Relaxed structures: P-3m1 Mg3Sb2(0001) on P63/mmc WSe2(0001)

4 cells of Mg3Sb2(0001) on 7 of WSe2(0001), with [2-1-10] along [5-4-10]; the film is strained by −4.3% and −4.3% in the plane and +2.6% along its normal. The learned potential PET-MAD placed the film on the substrate, for up to three pairs of terminations. DFT then relaxed up to 6 Å on each side of the interface, with the rest of the substrate held and the rest of the film rigid, and the same atoms of each slab alone.

The interface (48 Mg, 32 Sb, 56 Se and 28 W atoms), relaxed in r2SCAN+rVV10:
164
Lattice="-1.6497 8.5719 0 -6.5986 -5.7146 0 0 0 67.2" pbc="T T F"
Se -6.592 -1.912 6.941
Se -3.293 -1.912 6.941
Se -4.942 0.946 6.941
Se -1.643 0.946 6.941
Se -6.592 3.803 6.941
Se -3.293 3.803 6.941
Se -1.643 6.66 6.941
W -6.595 -3.817 8.604
W -4.945 -0.959 8.604
W -1.646 -0.959 8.604
W -6.595 1.898 8.604
W -3.296 1.898 8.604
W -4.945 4.755 8.604
W -1.646 4.755 8.604
Se -6.595 -1.912 10.265
Se -3.296 -1.912 10.265
Se -4.945 0.945 10.265
Se -1.646 0.945 10.265
Se -6.595 3.803 10.265
Se -3.296 3.803 10.265
Se -1.646 6.66 10.265
Se -6.599 -3.81 13.581
Se -4.949 -0.952 13.581
Se -1.65 -0.952 13.581
Se -6.599 1.905 13.581
Se -3.299 1.905 13.581
Se -4.949 4.762 13.581
Se -1.65 4.762 13.581
W -6.599 -1.905 15.247
W -3.299 -1.905 15.247
W -4.949 0.952 15.247
W -1.65 0.952 15.247
W -6.599 3.81 15.247
W -3.299 3.81 15.247
W -1.65 6.667 15.247
Se -6.599 -3.81 16.913
Se -4.949 -0.952 16.913
Se -1.65 -0.952 16.913
Se -6.599 1.905 16.913
Se -3.299 1.905 16.913
Se -4.949 4.762 16.913
Se -1.65 4.762 16.913
Se -6.599 -1.905 20.123
Se -3.299 -1.905 20.123
Se -4.949 0.952 20.123
Se -1.65 0.952 20.123
Se -6.599 3.81 20.123
Se -3.299 3.81 20.123
Se -1.65 6.667 20.123
W -6.599 -3.81 21.789
W -4.949 -0.952 21.789
W -1.65 -0.952 21.789
W -6.599 1.905 21.789
W -3.299 1.905 21.789
W -4.949 4.762 21.789
W -1.65 4.762 21.789
Se -6.599 -1.905 23.455
Se -3.299 -1.905 23.455
Se -4.949 0.952 23.455
Se -1.65 0.952 23.455
Se -6.599 3.81 23.455
Se -3.299 3.81 23.455
Se -1.65 6.667 23.455
Se -6.607 -3.793 26.712
Se -4.949 -0.94 26.685
Se -1.66 -0.932 26.693
Se -6.615 1.916 26.679
Se -3.308 1.93 26.683
Se -4.962 4.771 26.69
Se -1.651 4.777 26.687
W -4.96 0.97 28.342
W -6.599 -1.874 28.365
W -3.303 -1.898 28.356
W -1.676 0.973 28.365
W -6.6 3.804 28.365
W -3.308 3.833 28.356
W -1.661 6.674 28.355
Se -6.606 -3.793 30.024
Se -4.936 -0.923 30.024
Se -1.664 -0.93 30.036
Se -6.609 1.894 30.028
Se -3.329 1.936 30.024
Se -4.96 4.766 30.039
Se -1.649 4.782 30.043
Mg -6.604 -3.799 32.81
Mg -3.351 -0.963 32.801
Mg -7.444 0.527 32.803
Mg -4.082 3.315 32.808
Sb -5.83 -1.408 33.84
Sb -2.463 1.385 33.849
Sb -6.57 2.895 33.827
Sb -3.32 5.723 33.807
Mg -4.146 -3.339 35.498
Mg -0.825 -0.503 35.499
Mg -4.965 0.936 35.495
Mg -1.679 3.787 35.498
Sb -6.625 -3.855 37.203
Sb -3.324 -0.998 37.197
Sb -7.449 0.431 37.198
Sb -4.15 3.289 37.196
Mg -5.8 -1.476 38.284
Mg -2.501 1.382 38.284
Mg -6.625 2.811 38.284
Mg -3.326 5.668 38.284
Mg -6.622 -3.856 40.153
Mg -3.323 -0.999 40.153
Mg -7.447 0.429 40.153
Mg -4.148 3.287 40.153
Sb -5.799 -1.476 41.239
Sb -2.499 1.382 41.239
Sb -6.624 2.81 41.239
Sb -3.324 5.668 41.239
Mg -4.151 -3.379 42.915
Mg -0.852 -0.522 42.915
Mg -4.976 0.907 42.915
Mg -1.676 3.764 42.915
Sb -6.624 -3.857 44.592
Sb -3.325 -1 44.592
Sb -7.449 0.429 44.592
Sb -4.149 3.286 44.592
Mg -5.8 -1.476 45.678
Mg -2.501 1.382 45.678
Mg -6.625 2.811 45.678
Mg -3.326 5.668 45.678
Mg -6.622 -3.856 47.546
Mg -3.323 -0.999 47.546
Mg -7.447 0.429 47.546
Mg -4.148 3.287 47.546
Sb -5.799 -1.476 48.632
Sb -2.499 1.382 48.632
Sb -6.624 2.81 48.632
Sb -3.324 5.668 48.632
Mg -4.151 -3.379 50.309
Mg -0.852 -0.522 50.309
Mg -4.976 0.907 50.309
Mg -1.676 3.764 50.309
Sb -6.624 -3.857 51.986
Sb -3.325 -1 51.986
Sb -7.449 0.429 51.986
Sb -4.149 3.286 51.986
Mg -5.8 -1.476 53.072
Mg -2.501 1.382 53.072
Mg -6.625 2.811 53.072
Mg -3.326 5.668 53.072
Mg -6.622 -3.856 54.94
Mg -3.323 -0.999 54.94
Mg -7.447 0.429 54.94
Mg -4.148 3.287 54.94
Sb -5.798 -1.477 56.029
Sb -2.499 1.38 56.029
Sb -6.623 2.809 56.029
Sb -3.324 5.666 56.029
Mg -4.147 -3.381 57.664
Mg -0.848 -0.523 57.664
Mg -4.972 0.905 57.664
Mg -1.673 3.762 57.664
Sb -6.626 -3.856 59.393
Sb -3.326 -0.999 59.393
Sb -7.451 0.43 59.393
Sb -4.151 3.287 59.393
Mg -5.803 -1.474 60.319
Mg -2.503 1.383 60.319
Mg -6.627 2.812 60.319
Mg -3.328 5.669 60.319

The strained slab of P-3m1 Mg3Sb2(0001) alone (48 Mg and 32 Sb atoms), relaxed in r2SCAN+rVV10:
80
Lattice="-1.6497 8.5719 0 -6.5986 -5.7146 0 0 0 40.96" pbc="T T F"
Mg -6.614 -3.813 6.787
Mg -3.315 -0.956 6.787
Mg -7.439 0.473 6.787
Mg -4.14 3.33 6.787
Sb -5.788 -1.43 7.678
Sb -2.489 1.427 7.678
Sb -6.613 2.856 7.678
Sb -3.314 5.713 7.678
Mg -4.141 -3.346 9.402
Mg -0.842 -0.488 9.402
Mg -4.966 0.94 9.402
Mg -1.667 3.798 9.402
Sb -6.618 -3.827 11.064
Sb -3.319 -0.97 11.064
Sb -7.443 0.459 11.064
Sb -4.144 3.316 11.064
Mg -5.793 -1.444 12.152
Mg -2.494 1.414 12.152
Mg -6.618 2.842 12.152
Mg -3.318 5.699 12.152
Mg -6.615 -3.825 14.02
Mg -3.316 -0.967 14.02
Mg -7.44 0.461 14.02
Mg -4.14 3.318 14.02
Sb -5.791 -1.444 15.106
Sb -2.492 1.413 15.106
Sb -6.616 2.842 15.106
Sb -3.317 5.699 15.106
Mg -4.143 -3.348 16.782
Mg -0.844 -0.49 16.782
Mg -4.968 0.938 16.782
Mg -1.669 3.795 16.782
Sb -6.617 -3.825 18.459
Sb -3.317 -0.968 18.459
Sb -7.441 0.461 18.459
Sb -4.142 3.318 18.459
Mg -5.793 -1.444 19.546
Mg -2.494 1.414 19.546
Mg -6.618 2.842 19.546
Mg -3.318 5.699 19.546
Mg -6.615 -3.825 21.414
Mg -3.316 -0.967 21.414
Mg -7.44 0.461 21.414
Mg -4.14 3.318 21.414
Sb -5.791 -1.444 22.5
Sb -2.492 1.413 22.5
Sb -6.616 2.842 22.5
Sb -3.317 5.699 22.5
Mg -4.143 -3.348 24.176
Mg -0.844 -0.49 24.176
Mg -4.968 0.938 24.176
Mg -1.669 3.795 24.176
Sb -6.617 -3.825 25.853
Sb -3.317 -0.968 25.853
Sb -7.441 0.461 25.853
Sb -4.142 3.318 25.853
Mg -5.793 -1.444 26.939
Mg -2.494 1.414 26.939
Mg -6.618 2.842 26.939
Mg -3.318 5.699 26.939
Mg -6.615 -3.825 28.808
Mg -3.316 -0.967 28.808
Mg -7.44 0.461 28.808
Mg -4.14 3.318 28.808
Sb -5.791 -1.445 29.896
Sb -2.491 1.412 29.896
Sb -6.615 2.841 29.896
Sb -3.316 5.698 29.896
Mg -4.14 -3.349 31.531
Mg -0.84 -0.492 31.531
Mg -4.964 0.937 31.531
Mg -1.665 3.794 31.531
Sb -6.618 -3.824 33.261
Sb -3.319 -0.967 33.261
Sb -7.443 0.462 33.261
Sb -4.144 3.319 33.261
Mg -5.795 -1.442 34.186
Mg -2.496 1.415 34.186
Mg -6.62 2.844 34.186
Mg -3.321 5.701 34.186
